Relaxed point defects in Cd4Te3Se (Pmm2)

Each is one defect in a periodic cell, named by the atoms that it adds and removes. Nearby atoms may have rearranged, and its site needn't be the most stable one. Unless it was free, the lattice is the bulk crystal's, which may come from another functional.

One Se vacancy (Cd24Se5Te18, charge +2), relaxed in r2SCAN+rVV10:
47
Lattice="0 9.0836 -6.3939 0 9.0836 6.3939 13.615 0 0" pbc="T T T"
Cd 4.645 9.06 -6.365
Cd 13.513 9.055 -6.372
Te 2.269 8.993 -4.84
Te 6.877 9.074 -4.744
Te 11.282 9.075 -4.749
Cd 2.269 6.643 -3.257
Cd 6.826 6.71 -3.232
Cd 11.328 6.713 -3.236
Cd 6.865 11.401 -3.223
Cd 11.288 11.398 -3.221
Cd 2.268 10.832 -2.81
Te 0.012 2.266 -1.594
Te 4.522 2.271 -1.586
Te 9.077 2.368 -1.571
Te 9.078 6.717 -1.567
Te 0.013 6.813 -1.592
Te 4.524 6.819 -1.588
Te 4.61 11.448 -1.549
Te 9.076 11.443 -1.531
Te 13.543 11.441 -1.545
Te 4.613 15.808 -1.539
Te 9.08 15.81 -1.528
Te 13.548 15.803 -1.544
Cd 5.192 4.546 -0.208
Cd 12.956 4.54 -0.212
Cd 9.076 9.07 -0.084
Cd 4.645 9.116 0.023
Cd 13.512 9.106 0.025
Cd 9.078 4.541 0.205
Cd 4.555 13.625 0.243
Cd 9.075 13.625 0.231
Cd 13.595 13.621 0.242
Te 6.874 9.096 1.649
Te 11.28 9.089 1.646
Te 2.27 9.171 1.553
Se 2.268 13.623 1.583
Se 6.806 13.626 1.643
Se 11.345 13.625 1.641
Se 6.891 4.544 1.715
Se 11.264 4.541 1.717
Cd 2.269 11.517 3.138
Cd 6.867 6.769 3.173
Cd 11.292 6.766 3.174
Cd 6.823 11.457 3.163
Cd 11.327 11.452 3.156
Cd 2.274 7.335 3.587
Cd 9.078 9.1 6.31

One Te vacancy (Cd24Se6Te17, charge +2), relaxed in r2SCAN+rVV10:
47
Lattice="0 9.0836 -6.3939 0 9.0836 6.3939 13.615 0 0" pbc="T T T"
Cd 9.078 9.084 -6.333
Te 6.792 9.084 -4.676
Te 11.365 9.085 -4.676
Cd 6.857 6.647 -3.236
Cd 11.303 6.649 -3.236
Cd 6.857 11.521 -3.238
Cd 11.3 11.523 -3.239
Cd 2.273 6.119 -2.846
Cd 2.27 12.055 -2.843
Te 0.021 2.414 -1.575
Te 4.512 2.41 -1.572
Te 4.599 6.761 -1.558
Te 9.08 6.767 -1.56
Te 13.562 6.766 -1.561
Te 4.6 11.406 -1.56
Te 9.08 11.402 -1.561
Te 13.556 11.408 -1.56
Te 0.023 15.758 -1.572
Te 4.513 15.757 -1.569
Te 9.075 2.303 -1.531
Te 9.075 15.865 -1.531
Cd 4.558 9.084 0.013
Cd 9.081 9.084 0.001
Cd 13.601 9.086 0.013
Cd 9.076 4.547 0.144
Cd 9.076 13.62 0.145
Cd 4.624 4.58 0.243
Cd 13.53 4.583 0.24
Cd 4.625 13.585 0.243
Cd 13.531 13.589 0.244
Se 2.27 4.605 1.552
Se 6.856 4.575 1.633
Se 11.298 4.576 1.63
Te 2.272 9.084 1.602
Se 2.271 13.563 1.554
Se 6.856 13.594 1.634
Se 11.297 13.598 1.631
Te 6.814 9.085 1.653
Te 11.347 9.085 1.654
Cd 2.27 6.764 3.127
Cd 2.268 11.402 3.127
Cd 6.831 6.72 3.186
Cd 11.319 6.718 3.186
Cd 6.831 11.447 3.187
Cd 11.318 11.451 3.184
Cd 5.067 9.084 5.988
Cd 13.085 9.087 5.985

One Te vacancy (Cd24Se6Te17, charge -1, atomic moments summing to 0.5 μB), relaxed in r2SCAN+rVV10:
47
Lattice="0 9.0836 -6.3939 0 9.0836 6.3939 13.615 0 0" pbc="T T T"
Cd 4.529 9.092 -6.343
Cd 9.095 9.095 -6.337
Te 2.219 9.097 -4.71
Te 6.809 9.062 -4.671
Te 11.394 9.116 -4.69
Cd 6.806 6.625 -3.175
Cd 2.153 6.668 -3.219
Cd 11.45 6.676 -3.221
Cd 1.544 11.439 -3.087
Cd 6.813 11.459 -3.103
Cd 12.137 11.44 -3.046
Te 4.273 11.429 -1.712
Te 9.35 11.428 -1.714
Te 4.486 6.706 -1.552
Te 4.491 15.859 -1.572
Te 9.116 15.861 -1.568
Te 4.555 2.338 -1.534
Te 9.054 2.336 -1.535
Te 13.609 2.327 -1.5
Te 9.124 6.704 -1.548
Te 13.609 15.522 -1.474
Te 13.61 7.094 -1.446
Cd 13.602 9.961 -0.236
Cd 4.458 9.135 -0.069
Cd 9.144 9.14 -0.072
Cd 13.596 12.952 0.033
Cd 13.604 18 -0.046
Cd 13.605 4.712 0.128
Cd 4.472 13.566 0.146
Cd 9.126 13.561 0.141
Cd 4.507 4.527 0.277
Cd 9.119 4.521 0.28
Te 6.802 9.106 1.545
Se 6.801 13.606 1.548
Te 2.151 9.114 1.566
Te 11.451 9.107 1.572
Se 2.205 13.579 1.596
Se 11.392 13.583 1.602
Se 2.191 4.491 1.67
Se 6.811 4.54 1.694
Se 11.426 4.473 1.69
Cd 2.175 6.719 3.144
Cd 11.425 6.711 3.143
Cd 6.804 11.458 3.142
Cd 6.805 6.767 3.192
Cd 2.266 11.436 3.193
Cd 11.339 11.435 3.192

One interstitial Se atom (Cd24Se7Te18, charge -2), relaxed in r2SCAN+rVV10:
49
Lattice="0 9.0836 -6.3939 0 9.0836 6.3939 13.615 0 0" pbc="T T T"
Te 2.269 9.131 -4.759
Te 6.662 8.856 -4.685
Te 11.484 8.859 -4.681
Cd 2.276 6.708 -3.348
Cd 6.945 11.464 -3.251
Cd 11.203 11.468 -3.243
Cd 6.751 6.585 -3.118
Cd 11.406 6.584 -3.123
Cd 2.276 11.418 -3.118
Te 4.597 2.339 -1.564
Te 13.559 2.333 -1.563
Te 0.112 6.701 -1.572
Te 4.432 6.705 -1.566
Te 4.615 11.403 -1.593
Te 13.548 11.4 -1.6
Te 9.08 6.703 -1.512
Te 0.107 15.825 -1.531
Te 4.445 15.826 -1.527
Te 9.081 15.893 -1.471
Te 9.077 11.39 -1.194
Cd 0.03 9.055 -0.083
Cd 4.519 9.057 -0.076
Cd 9.072 0.152 0.088
Cd 0.074 4.547 0.221
Cd 4.456 4.55 0.225
Cd 9.074 4.493 0.199
Cd 9.081 8.99 0.158
Cd 0.052 13.593 0.16
Cd 4.491 13.596 0.165
Cd 9.081 13.694 0.317
Se 9.075 2.352 1.618
Te 6.708 8.96 1.648
Te 11.456 8.959 1.643
Te 2.271 9.095 1.621
Se 2.27 13.54 1.641
Se 6.718 13.634 1.602
Se 11.442 13.632 1.6
Se 2.268 4.458 1.682
Se 6.592 4.706 1.66
Se 11.558 4.705 1.664
Cd 6.785 11.402 2.991
Cd 11.373 11.399 2.991
Cd 2.279 6.686 3.095
Cd 6.769 6.69 3.317
Cd 11.394 6.693 3.316
Cd 2.27 11.409 3.274
Te 9.078 11.405 4.487
Cd 0.005 9.078 6.384
Cd 4.524 9.084 6.38

One interstitial Se atom (Cd24Se7Te18, charge -1, atomic moments summing to 0.6 μB), relaxed in r2SCAN+rVV10:
49
Lattice="0 9.0836 -6.3939 0 9.0836 6.3939 13.615 0 0" pbc="T T T"
Cd 9.075 9.039 -6.246
Te 6.653 8.839 -4.697
Te 11.497 8.843 -4.684
Te 2.274 9.124 -4.724
Cd 2.276 6.701 -3.314
Cd 6.821 11.458 -3.35
Cd 11.337 11.464 -3.334
Cd 6.745 6.542 -3.146
Cd 11.423 6.543 -3.146
Cd 2.276 11.431 -3.118
Te 0.093 6.717 -1.56
Te 4.457 6.721 -1.56
Te 9.083 6.692 -1.563
Te 4.602 11.408 -1.579
Te 13.565 11.404 -1.578
Te 4.551 2.342 -1.535
Te 13.596 2.335 -1.532
Te 0.089 15.82 -1.518
Te 4.459 15.821 -1.522
Te 9.083 15.838 -1.54
Te 9.079 11.381 -1.443
Cd 4.538 9.068 -0.05
Cd 9.084 9.016 0.025
Cd 0.006 9.064 -0.048
Cd 0.041 18.154 -0.003
Cd 0.087 4.565 0.219
Cd 4.44 4.57 0.219
Cd 0.015 13.593 0.188
Cd 4.523 13.596 0.187
Cd 9.082 13.634 0.214
Cd 9.071 4.633 0.306
Se 9.08 2.348 1.568
Te 6.777 9.045 1.632
Te 11.385 9.047 1.637
Te 2.272 9.083 1.624
Se 2.27 13.561 1.63
Se 6.785 13.561 1.606
Se 11.373 13.559 1.612
Se 2.268 4.476 1.694
Se 6.594 4.73 1.653
Se 11.557 4.731 1.663
Cd 2.274 6.691 3.125
Cd 6.775 11.408 3.136
Cd 11.365 11.408 3.147
Cd 2.265 11.419 3.231
Cd 6.747 6.758 3.276
Cd 11.419 6.761 3.28
Te 9.068 11.358 4.719
Cd 4.494 9.073 6.379

One interstitial Te atom (Cd24Se6Te19, charge -2), loosely relaxed in r2SCAN+rVV10:
49
Lattice="0 9.0836 -6.3939 0 9.0836 6.3939 13.615 0 0" pbc="T T T"
Cd 13.482 9.198 -6.05
Cd 9.384 8.995 -5.955
Te 2.41 9.146 -4.772
Te 6.822 9.114 -4.753
Te 11.592 8.615 -4.109
Cd 2.247 6.722 -3.339
Cd 6.876 6.743 -3.229
Cd 6.882 11.475 -3.223
Cd 11.343 11.905 -3.2
Cd 2.362 11.441 -3.147
Cd 11.53 6.142 -3.006
Te 4.526 6.635 -1.681
Te 0.013 11.399 -1.628
Te 13.486 2.325 -1.481
Te 9.107 6.552 -1.546
Te 4.613 11.404 -1.509
Te 9.112 11.375 -1.527
Te 0.205 6.556 -1.432
Te 9.192 15.973 -1.449
Te 0.262 15.998 -1.287
Cd 8.59 4.173 -0.171
Cd 4.392 8.946 -0.151
Cd 9.12 8.945 -0.057
Cd 13.532 9.012 -0.14
Cd 9.077 13.639 0.13
Cd 13.61 13.586 0.13
Cd 4.371 13.728 0.068
Cd 4.519 4.491 0.156
Cd 0.014 4.478 0.464
Te 10.519 2.41 0.606
Te 6.703 8.949 1.398
Se 6.692 13.862 1.369
Se 11.349 13.406 1.536
Te 2.187 9.114 1.569
Te 11.361 9.231 1.599
Se 2.223 13.571 1.616
Se 2.374 4.516 1.711
Se 6.706 4.569 1.667
Se 11.643 5.201 1.957
Cd 6.444 11.546 2.559
Cd 2.254 6.767 3.122
Cd 6.988 6.785 3.185
Cd 2.088 11.421 3.252
Cd 11.077 11.455 3.323
Cd 11.627 7.202 3.517
Te 8.492 11.145 4.255
Te 4.593 6.812 4.701
Te 4.492 11.439 4.685
Cd 4.634 9.13 6.268

One interstitial Te atom (Cd24Se6Te19, charge -1, atomic moments summing to 0.6 μB), loosely relaxed in r2SCAN+rVV10:
49
Lattice="0 9.0836 -6.3939 0 9.0836 6.3939 13.615 0 0" pbc="T T T"
Cd 0.027 9.155 -6.235
Te 6.856 9.17 -4.847
Te 2.373 9.094 -4.712
Te 11.456 8.704 -4.542
Cd 2.209 6.649 -3.304
Cd 6.789 6.791 -3.346
Cd 6.838 11.462 -3.241
Cd 11.382 6.328 -3.126
Cd 11.399 11.202 -3.064
Cd 2.319 11.432 -3.149
Te 4.514 6.68 -1.697
Te 13.539 2.298 -1.566
Te 9.024 6.79 -1.645
Te 4.52 15.857 -1.579
Te 0.04 6.614 -1.526
Te 0.092 11.263 -1.454
Te 4.593 11.41 -1.523
Te 9.061 11.458 -1.529
Te 0.09 15.955 -1.411
Te 9.073 16.043 -1.433
Cd 8.521 4.534 -0.139
Cd 4.418 8.985 -0.145
Cd 0.013 8.927 0.04
Cd 9.019 9.102 -0.03
Cd 9.295 0.392 0.114
Cd 4.553 4.529 0.116
Cd 13.593 13.607 0.106
Cd 9.062 13.72 0.141
Cd 4.442 13.667 0.153
Cd 0.153 4.479 0.258
Te 10.618 3.06 0.767
Te 6.683 8.939 1.494
Se 11.334 13.457 1.536
Se 6.738 13.722 1.494
Te 11.304 9.065 1.596
Se 2.209 13.549 1.594
Se 2.436 4.462 1.653
Se 6.658 4.593 1.698
Te 2.278 8.98 1.661
Se 12.394 4.729 2.47
Cd 6.479 11.421 2.774
Cd 2.227 6.608 3.188
Cd 2.13 11.377 3.154
Cd 11.22 11.394 3.187
Cd 6.858 6.751 3.261
Cd 11.34 6.909 3.355
Te 8.698 11.363 4.389
Te 4.453 11.429 4.727
Cd 4.565 9.133 6.317

Cd in place of one Se atom (Cd25Se5Te18, charge +4), relaxed in r2SCAN+rVV10:
48
Lattice="0 9.0836 -6.3939 0 9.0836 6.3939 13.615 0 0" pbc="T T T"
Te 2.286 8.962 -4.731
Te 6.928 9.148 -4.698
Te 11.261 9.124 -4.703
Cd 6.876 6.774 -3.229
Cd 11.283 6.757 -3.223
Cd 11.254 11.443 -3.182
Cd 6.881 11.467 -3.18
Cd 2.254 6.39 -2.984
Cd 2.253 10.884 -2.706
Te 4.598 2.33 -1.613
Te 4.568 6.915 -1.595
Te 13.569 6.859 -1.559
Te 13.563 15.772 -1.558
Te 9.081 2.433 -1.466
Te 9.075 6.762 -1.525
Te 4.612 11.514 -1.544
Te 9.068 11.483 -1.481
Te 13.508 11.454 -1.523
Te 4.615 15.82 -1.537
Te 9.078 15.852 -1.514
Cd 12.858 4.591 -0.208
Cd 5.259 4.672 -0.205
Cd 2.274 2.009 -0.123
Cd 9.073 9.109 -0.061
Cd 4.643 9.214 0.03
Cd 13.505 9.156 0.065
Cd 13.425 18.013 0.057
Cd 4.769 18.075 0.056
Cd 13.579 13.618 0.243
Cd 9.074 13.685 0.226
Cd 9.058 4.644 0.283
Cd 4.576 13.66 0.256
Te 2.276 9.13 1.543
Se 2.267 13.679 1.561
Se 11.344 13.698 1.64
Te 6.853 9.119 1.662
Te 11.281 9.1 1.676
Se 6.811 13.705 1.65
Se 6.873 4.594 1.76
Se 11.246 4.569 1.761
Cd 2.269 11.505 2.977
Cd 7.084 11.51 3.012
Cd 11.079 11.506 3.008
Cd 6.876 6.815 3.208
Cd 11.286 6.788 3.214
Cd 2.283 7.314 3.587
Te 13.558 11.354 4.773
Cd 9.093 9.11 6.317

Cd in place of one Se atom (Cd25Se5Te18, charge -2), loosely relaxed in r2SCAN+rVV10:
48
Lattice="0 9.0836 -6.3939 0 9.0836 6.3939 13.615 0 0" pbc="T T T"
Te 6.841 9.278 -4.846
Te 11.411 9.068 -4.722
Te 2.194 9.379 -4.578
Cd 6.936 6.848 -3.436
Cd 2.271 6.815 -3.283
Cd 1.699 12.307 -3.254
Cd 11.531 6.703 -3.134
Cd 11.251 11.367 -3.08
Cd 6.631 11.513 -3.117
Te 4.694 6.985 -1.818
Te 4.253 11.529 -1.651
Te 9.093 2.345 -1.642
Te 4.54 2.526 -1.577
Te 9.12 6.715 -1.646
Te 8.939 11.394 -1.487
Te 0.102 15.77 -1.532
Te 9.109 15.86 -1.505
Te 0.135 6.435 -1.448
Te 13.484 11.249 -1.361
Te 4.645 15.996 -1.352
Cd 4.418 9.199 -0.081
Cd 9.166 0.071 -0.01
Cd 0.186 8.808 0.049
Cd 9.054 8.994 -0.026
Cd 0.097 18.124 -0.023
Cd 4.397 0.252 0.073
Cd 9.057 4.534 0.147
Cd 4.83 4.944 0.143
Cd 4.567 13.628 0.192
Cd 9.086 13.631 0.226
Cd 13.588 13.581 0.232
Cd 13.422 3.939 0.491
Cd 2.326 4.701 0.859
Te 11.365 8.909 1.556
Te 6.756 9.062 1.577
Se 2.276 13.634 1.635
Se 6.825 13.613 1.64
Se 6.925 4.608 1.712
Se 11.33 13.627 1.666
Se 11.156 4.452 1.752
Te 2.369 8.813 1.82
Cd 11.299 11.323 3.001
Cd 2.293 11.375 3.105
Cd 6.761 11.398 3.16
Cd 11.416 6.652 3.267
Cd 6.808 6.784 3.251
Cd 2.564 5.988 3.356
Te 13.532 11.25 4.638

Cd in place of one Se atom (Cd25Se5Te18, charge +3, atomic moments summing to 0.5 μB), relaxed in r2SCAN+rVV10:
48
Lattice="0 9.0836 -6.3939 0 9.0836 6.3939 13.615 0 0" pbc="T T T"
Te 2.274 8.968 -4.82
Te 6.883 9.105 -4.716
Te 11.284 9.101 -4.723
Cd 2.263 6.561 -3.154
Cd 6.84 6.736 -3.218
Cd 11.306 6.733 -3.219
Cd 6.868 11.434 -3.186
Cd 11.276 11.425 -3.186
Cd 2.266 11.128 -3.007
Te 0.026 2.247 -1.58
Te 4.504 2.264 -1.56
Te 4.535 6.814 -1.575
Te 13.61 6.797 -1.572
Te 13.569 11.435 -1.578
Te 4.577 11.451 -1.579
Te 4.613 15.78 -1.556
Te 13.546 15.767 -1.565
Te 9.073 2.391 -1.502
Te 9.073 6.768 -1.537
Te 9.073 11.47 -1.498
Te 9.077 15.837 -1.535
Cd 5.118 4.579 -0.103
Cd 13.05 4.555 -0.098
Cd 4.623 9.136 -0.002
Cd 9.073 9.111 -0.04
Cd 13.534 9.121 0.001
Cd 13.481 18.047 0.029
Cd 4.687 18.061 0.038
Cd 9.076 4.602 0.224
Cd 4.564 13.601 0.226
Cd 13.585 13.59 0.222
Cd 9.074 13.664 0.233
Cd 2.258 2.772 0.422
Te 2.271 9.134 1.545
Se 2.267 13.646 1.566
Se 6.798 13.665 1.647
Se 11.35 13.661 1.643
Se 6.894 4.562 1.735
Se 11.26 4.55 1.731
Te 6.833 9.136 1.663
Te 11.316 9.125 1.658
Cd 2.27 11.495 3.041
Cd 6.919 11.507 3.131
Cd 11.224 11.499 3.123
Cd 6.867 6.797 3.175
Cd 11.285 6.784 3.17
Cd 2.273 7.292 3.575
Cd 9.082 9.094 6.336

Cd in place of one Se atom (Cd25Se5Te18, charge -1, atomic moments summing to 0.5 μB), relaxed in r2SCAN+rVV10:
48
Lattice="0 9.0836 -6.3939 0 9.0836 6.3939 13.615 0 0" pbc="T T T"
Cd 9.214 9.102 -6.367
Te 6.912 9.256 -4.754
Te 2.222 9.011 -4.747
Te 11.466 8.98 -4.678
Cd 1.467 11.499 -3.595
Cd 6.892 6.782 -3.39
Cd 6.607 11.592 -3.169
Cd 11.551 6.613 -3.054
Cd 2.231 6.678 -3.119
Cd 11.164 11.348 -3.125
Te 4.106 11.674 -1.898
Te 4.656 7.009 -1.724
Te 0.194 15.644 -1.704
Te 9.077 2.304 -1.615
Te 9.113 6.728 -1.627
Te 4.534 2.593 -1.463
Te 8.885 11.403 -1.499
Te 9.159 15.843 -1.519
Te 13.393 11.189 -1.388
Te 4.742 16.037 -1.376
Te 0.131 6.32 -1.263
Cd 4.45 9.4 -0.248
Cd 0.029 17.935 -0.128
Cd 8.999 9.02 -0.007
Cd 4.564 0.256 0.085
Cd 9.118 4.518 0.122
Cd 0.011 8.78 0.071
Cd 4.506 13.637 0.109
Cd 4.77 4.991 0.227
Cd 0.018 13.538 0.172
Cd 9.08 13.625 0.229
Cd 13.613 3.829 0.607
Cd 2.465 4.696 1.554
Te 11.283 8.945 1.638
Te 6.674 9.149 1.561
Te 2.334 9.233 1.616
Se 6.77 13.614 1.594
Se 11.374 13.628 1.632
Se 2.272 13.665 1.619
Se 11.245 4.411 1.696
Se 6.973 4.659 1.671
Cd 11.309 11.392 3.065
Cd 11.428 6.595 3.217
Cd 6.891 6.833 3.192
Cd 2.666 6.878 3.157
Cd 6.726 11.462 3.199
Cd 2.296 11.553 3.234
Te 13.552 11.215 4.734

Cd in place of one Te atom (Cd25Se6Te17, charge +4), relaxed in r2SCAN+rVV10:
48
Lattice="0 9.0836 -6.3939 0 9.0836 6.3939 13.615 0 0" pbc="T T T"
Te 11.328 9.069 -4.807
Te 6.806 9.1 -4.669
Cd 11.198 6.508 -3.282
Cd 6.866 6.65 -3.274
Cd 6.868 11.549 -3.274
Cd 11.206 11.631 -3.275
Cd 2.364 6.074 -2.858
Cd 13.334 9.064 -2.902
Cd 2.371 12.112 -2.865
Te 9.124 2.344 -1.569
Te 0.08 2.423 -1.621
Te 4.567 2.424 -1.571
Te 13.579 6.655 -1.559
Te 4.635 6.792 -1.579
Te 9.073 6.783 -1.573
Te 4.644 11.421 -1.57
Te 9.074 11.382 -1.573
Te 13.592 11.48 -1.575
Te 0.071 15.702 -1.637
Te 4.561 15.78 -1.56
Te 9.119 15.819 -1.568
Cd 4.621 9.106 -0.027
Cd 9.065 9.082 -0.009
Cd 9.048 4.56 0.11
Cd 9.055 13.601 0.113
Cd 4.71 4.601 0.186
Cd 0.027 9.066 0.211
Cd 4.713 13.608 0.202
Cd 0.007 4.319 0.422
Cd 0.009 13.809 0.412
Se 2.355 4.642 1.528
Se 2.355 13.541 1.537
Se 6.887 4.603 1.63
Se 11.314 4.614 1.551
Te 2.368 9.092 1.607
Te 6.835 9.093 1.648
Se 11.321 13.522 1.555
Se 6.896 13.591 1.635
Te 11.319 9.073 1.655
Cd 2.364 6.778 3.128
Cd 2.362 11.402 3.13
Cd 6.847 6.744 3.173
Cd 11.351 6.707 3.166
Cd 6.857 11.443 3.167
Cd 11.365 11.43 3.176
Cd 13.143 9.059 5.848
Cd 5.043 9.106 6.018
Cd 8.839 9.081 6.234

Cd in place of one Te atom (Cd25Se6Te17, charge -2), relaxed in r2SCAN+rVV10:
48
Lattice="0 9.0836 -6.3939 0 9.0836 6.3939 13.615 0 0" pbc="T T T"
Te 2.263 8.872 -4.913
Te 6.775 9.086 -4.754
Te 11.331 9.216 -4.742
Cd 11.614 11.817 -3.425
Cd 2.258 6.588 -3.234
Cd 6.706 6.713 -3.203
Cd 6.78 11.468 -3.164
Cd 11.306 6.941 -3.063
Cd 1.835 10.739 -2.841
Te 9.161 11.506 -1.702
Te 9.092 2.317 -1.565
Te 13.592 2.323 -1.568
Te 4.442 11.371 -1.615
Te 4.57 15.741 -1.594
Te 4.526 2.365 -1.528
Te 0.041 6.741 -1.496
Te 4.483 6.706 -1.462
Te 8.954 6.923 -1.521
Te 13.507 15.677 -1.543
Cd 13.267 11.612 -1.381
Cd 0.848 9.313 -0.46
Cd 4.679 9.109 0.033
Cd 9.273 9.278 0.02
Cd 9.077 18.124 0.004
Cd 8.946 4.61 0.073
Cd 9.057 13.656 0.121
Cd 4.53 13.545 0.198
Cd 0.052 4.506 0.257
Cd 4.339 4.502 0.357
Cd 13.355 13.441 0.503
Se 11.24 4.817 1.389
Te 11.743 9.291 1.351
Se 6.74 4.518 1.601
Se 2.283 13.536 1.627
Se 6.798 13.641 1.616
Te 6.966 9.121 1.666
Te 2.467 8.904 1.806
Se 2.159 4.186 1.856
Se 11.077 13.833 1.863
Cd 11.439 6.977 2.962
Cd 6.852 6.689 3.147
Cd 11.344 11.479 3.091
Cd 2.195 6.449 3.247
Cd 2.26 11.383 3.17
Cd 6.801 11.495 3.205
Te 9.169 6.789 4.726
Cd 4.571 9.037 6.293
Cd 13.53 8.982 6.29

Cd in place of one Te atom (Cd25Se6Te17, charge -4), loosely relaxed in r2SCAN+rVV10:
48
Lattice="0 9.0836 -6.3939 0 9.0836 6.3939 13.615 0 0" pbc="T T T"
Te 2.312 9.096 -4.842
Te 11.422 9.103 -4.76
Te 6.837 9.185 -4.761
Cd 1.785 11.512 -3.263
Cd 11.337 6.732 -3.232
Cd 2.311 6.804 -3.173
Cd 6.859 6.795 -3.227
Cd 6.948 11.567 -3.087
Cd 12.412 11.166 -2.786
Te 4.506 11.519 -1.722
Te 9.355 11.452 -1.669
Te 4.482 2.377 -1.597
Te 13.612 6.526 -1.554
Te 0.008 15.677 -1.594
Te 9.091 2.405 -1.491
Te 9.084 6.837 -1.493
Te 4.598 6.884 -1.521
Te 9.023 15.811 -1.547
Cd 12.558 9.116 -0.801
Cd 0.813 11.141 -0.759
Cd 0.021 18.004 -0.098
Cd 8.976 9.248 0.009
Cd 4.399 9.291 -0.023
Cd 4.493 13.644 0.13
Cd 4.584 4.605 0.18
Cd 13.42 13.368 0.249
Cd 8.939 13.535 0.16
Cd 13.59 4.388 0.298
Cd 9.297 4.633 0.361
Te 1.954 9.211 1.361
Se 2.326 4.595 1.569
Se 6.867 4.562 1.576
Te 6.682 9.162 1.65
Se 11.118 13.643 1.699
Se 6.726 13.672 1.653
Se 2.338 13.768 1.672
Te 11.201 8.972 1.752
Se 11.465 4.21 1.881
Cd 2.176 6.87 2.979
Cd 2.247 11.486 3.023
Cd 6.798 6.718 3.115
Cd 11.325 6.515 3.167
Cd 11.327 11.43 3.153
Cd 6.825 11.519 3.234
Te 4.477 6.774 4.712
Te 0.017 11.327 4.794
Cd 4.59 9.077 6.32
Cd 9.149 9.084 6.391

Cd in place of one Te atom (Cd25Se6Te17, charge +3, atomic moments summing to 0.5 μB), relaxed in r2SCAN+rVV10:
48
Lattice="0 9.0836 -6.3939 0 9.0836 6.3939 13.615 0 0" pbc="T T T"
Te 6.853 9.092 -4.677
Te 11.388 9.076 -4.671
Cd 0.572 9.064 -3.476
Cd 6.823 6.649 -3.251
Cd 6.831 11.535 -3.256
Cd 11.223 6.571 -3.238
Cd 11.23 11.582 -3.238
Cd 2.296 6.274 -2.981
Cd 2.317 11.933 -2.955
Te 0.049 2.404 -1.568
Te 4.538 2.406 -1.569
Te 13.545 6.749 -1.578
Te 4.573 6.787 -1.578
Te 9.042 6.762 -1.558
Te 4.594 11.399 -1.563
Te 9.046 11.406 -1.56
Te 13.56 11.392 -1.593
Te 0.047 15.747 -1.577
Te 4.538 15.774 -1.562
Te 9.103 2.332 -1.545
Te 9.099 15.835 -1.54
Cd 4.567 9.088 0.014
Cd 9.058 9.084 -0.012
Cd 13.579 9.073 0.1
Cd 4.633 4.589 0.199
Cd 9.06 4.55 0.153
Cd 4.638 13.597 0.212
Cd 9.065 13.614 0.155
Cd 13.585 4.491 0.299
Cd 13.591 13.656 0.288
Se 2.299 4.611 1.554
Se 6.844 4.59 1.625
Se 11.316 4.604 1.602
Te 2.282 9.087 1.612
Se 2.298 13.562 1.559
Se 6.852 13.593 1.632
Se 11.324 13.553 1.599
Te 6.816 9.089 1.653
Te 11.307 9.081 1.665
Cd 2.308 6.76 3.142
Cd 2.304 11.412 3.144
Cd 6.839 6.729 3.181
Cd 11.34 6.725 3.195
Cd 6.842 11.448 3.179
Cd 11.348 11.434 3.196
Cd 5.071 9.093 6.022
Cd 13.291 9.072 6.06
Cd 9.042 9.084 6.35

Cd in place of one Te atom (Cd25Se6Te17, charge -1, atomic moments summing to 0.5 μB), relaxed in r2SCAN+rVV10:
48
Lattice="0 9.0836 -6.3939 0 9.0836 6.3939 13.615 0 0" pbc="T T T"
Cd 9.121 9.091 -6.378
Te 2.292 8.882 -4.845
Te 6.79 9.063 -4.774
Te 11.356 9.268 -4.666
Cd 2.233 6.519 -3.276
Cd 6.727 11.466 -3.269
Cd 6.699 6.715 -3.173
Cd 11.295 11.824 -3.229
Cd 11.302 6.905 -3.106
Cd 1.998 10.72 -2.72
Te 4.511 2.349 -1.561
Te 9.116 2.342 -1.581
Te 13.598 2.334 -1.57
Te 8.977 11.515 -1.595
Te 4.581 15.745 -1.586
Te 13.559 15.847 -1.601
Te 0.022 6.644 -1.527
Te 4.447 6.673 -1.479
Te 8.979 6.895 -1.528
Te 4.518 11.363 -1.548
Cd 13.253 11.533 -1.39
Cd 0.828 9.168 -0.541
Cd 4.704 9.053 0.041
Cd 9.263 9.23 0.036
Cd 8.998 4.606 0.099
Cd 4.511 13.571 0.217
Cd 9.045 13.724 0.157
Cd 0.072 4.466 0.301
Cd 4.33 4.464 0.339
Cd 13.344 13.673 0.258
Te 11.768 9.316 1.291
Se 11.278 4.773 1.484
Se 2.19 13.49 1.535
Se 6.744 4.545 1.577
Se 6.783 13.66 1.634
Te 2.444 8.908 1.747
Te 6.972 9.104 1.688
Se 11.16 13.806 1.781
Se 2.168 4.153 1.906
Cd 11.436 7.012 2.944
Cd 2.243 11.37 3.143
Cd 11.365 11.473 3.079
Cd 2.257 6.462 3.202
Cd 6.872 6.681 3.175
Cd 6.81 11.5 3.2
Te 9.203 6.826 4.741
Cd 4.563 9.042 6.293
Cd 13.567 9.075 6.379
